Relaxed structures from a DFT study of interstitial H in amorphous In-Ga oxide (In:Ga = 1:2)

They can include metastable forms and reference structures, such as a clean host or a free molecule. Learned potentials proposed many of the starting structures, and made any amorphous part.

A periodic cell (Ga48HIn24O108, charge -1), relaxed in HSE06:
181
Lattice="12.9683 0 0 0 12.9683 0 0 0 12.9683" pbc="T T T"
O 6.624 12.567 0.042
O 6.875 4.859 0.248
O 11.073 10.173 0.164
In 8.661 6.013 0.296
In 10.268 3.11 0.48
O 10.387 7.168 0.513
O 3.706 11.143 0.64
Ga 4.514 2.501 0.711
In 3.75 5.805 0.732
Ga 4.9 12.485 0.67
O 12.208 4.911 0.818
Ga 1.085 11.641 0.795
O 9.419 12.097 0.792
Ga 8.12 0.412 0.905
O 1.892 0.277 1.034
O 5.389 8.787 0.976
O 1.048 9.838 1.027
Ga 12.41 1.2 1.106
Ga 0.901 4.136 1.117
Ga 7.314 9.191 1.356
O 12.41 12.337 1.379
Ga 11.734 6.531 1.582
O 6.091 2.267 1.684
Ga 7.08 3.826 1.689
O 8.968 4.25 1.736
O 7.755 7.316 1.749
O 10.78 1.695 1.832
Ga 10.918 11.167 1.774
O 3.067 7.482 1.932
O 0.499 2.533 2.006
O 3.323 2.546 2.117
O 2.032 5.071 2.215
O 6.547 10.768 2.298
O 4.869 5.225 2.378
O 4.548 0.01 2.508
Ga 2.79 0.841 2.49
Ga 4.428 8.536 2.533
O 0.087 7.317 2.564
O 8.757 9.476 2.658
O 8.041 0.603 2.755
Ga 0.466 9.261 2.775
O 11.704 9.825 2.997
O 10.46 6.341 3.055
Ga 1.798 6.778 3.177
Ga 8.933 7.719 3.195
O 1.293 10.952 3.401
Ga 5.202 11.421 3.393
O 10.259 11.878 3.399
O 7.007 4.264 3.485
In 8.172 11.431 3.52
In 3.495 4.087 3.595
In 10.116 1.04 3.659
In 6.162 1.303 3.656
Ga 6.103 5.944 3.682
O 4.073 10.028 3.691
In 9.053 4.673 3.811
O 5.504 7.754 3.813
Ga 0.296 2.463 3.884
O 1.667 8.482 4.05
O 1.908 0.734 4.073
O 12.224 0.991 4.208
O 7.966 6.523 4.364
O 9.776 2.928 4.478
O 12.361 3.962 4.535
O 6.332 12.311 4.511
In 0.366 12.305 4.641
O 4.348 2.336 4.729
O 2.398 5.683 4.678
Ga 11.235 6.603 4.741
Ga 2.349 10.06 4.755
O 1.809 3.104 4.895
In 10.842 10.066 4.905
O 4.981 5.205 5.014
O 10.027 8.031 4.987
O 12.912 6.466 5.323
O 8.867 10.607 5.312
O 6.979 2.135 5.355
Ga 0.832 4.744 5.468
Ga 2.812 1.513 5.57
In 5.295 8.749 5.63
O 9.598 0.503 5.651
O 10.141 5.474 5.768
O 3.782 12.805 5.778
In 5.569 3.503 6.017
O 12.512 9.189 6.041
O 3.359 9.308 6.133
O 1.494 11.231 6.075
H 3.074 12.19 6.059
In 10.899 3.451 6.151
Ga 3.601 5.991 6.242
Ga 8.767 6.941 6.163
O 11.827 11.703 6.216
Ga 8.257 1.464 6.455
O 7.409 8.308 6.475
Ga 0.522 7.702 6.614
Ga 7.797 10.11 6.648
O 5.998 10.48 6.644
Ga 10.957 0.253 6.839
O 4.856 7.183 6.907
O 11.955 1.812 6.976
O 3.756 4.345 7.132
O 2.015 6.628 7.081
O 0.312 4.129 7.175
O 7.733 5.813 7.237
O 1.895 1.223 7.319
O 9.15 2.836 7.293
Ga 0.053 10.553 7.323
In 5.365 12.406 7.263
O 7.472 0.146 7.489
Ga 2.99 9.677 7.877
Ga 0.505 2.367 8.025
O 6.138 3.353 7.959
O 9.704 7.694 7.976
O 12.556 6.876 8.118
O 1.241 9.091 8.079
O 8.795 10.488 8.142
In 6.518 7.225 8.155
O 3.488 11.412 8.198
In 8.036 4.162 8.412
O 10.12 12.949 8.472
In 1.297 5.372 8.618
Ga 2.25 12.741 8.596
Ga 4.655 4.46 8.745
O 11.805 9.715 8.72
Ga 10.845 6.513 8.784
Ga 10.035 9.323 8.805
O 0.648 11.774 8.825
Ga 8.367 12.186 8.79
O 10.053 4.897 8.97
In 5.001 1.407 9.166
O 4.081 8.878 9.182
O 6.305 11.577 9.267
O 5.784 5.784 9.398
O 1.343 3.379 9.478
Ga 0.043 8.329 9.469
O 12.565 1.483 9.596
O 3.159 5.387 9.65
O 6.82 8.696 9.644
Ga 5.48 9.995 9.677
Ga 10.923 0.717 9.958
O 3.017 0.494 10.103
O 4.531 3.172 10.058
O 1.236 7.021 10.242
O 9.789 2.145 10.417
O 7.635 3.831 10.447
O 11.526 7.181 10.424
Ga 10.331 3.971 10.517
In 3.391 7.292 10.455
O 6.565 1.068 10.603
O 9.626 9.245 10.646
Ga 0.023 11.41 10.558
O 12.176 4.202 10.695
O 8.436 12.162 10.664
O 11.327 12.141 10.905
Ga 0.115 2.575 10.999
O 0.164 9.568 10.999
Ga 7.963 2.155 11.115
In 2.857 3.731 11.088
Ga 6.594 12.216 11.119
Ga 7.897 8.537 11.155
In 6.25 5.315 11.352
O 5.38 10.608 11.42
O 7.87 6.774 11.464
In 12.926 5.846 11.678
Ga 2.447 0.526 11.895
O 1.668 2.205 11.946
O 2.947 8.794 11.938
O 1.229 12.012 11.873
O 4.603 6.555 11.956
In 9.648 11.125 11.962
O 9.832 4.589 12.125
In 11.135 8.446 12.072
Ga 1.201 8.885 12.44
O 11.978 2.046 12.476
O 1.664 4.89 12.494
O 7.928 9.64 12.614
O 4.154 0.942 12.705
O 4.253 3.968 12.694
Ga 4.362 9.725 12.706
O 0.003 7.547 12.825
O 8.452 1.929 12.882
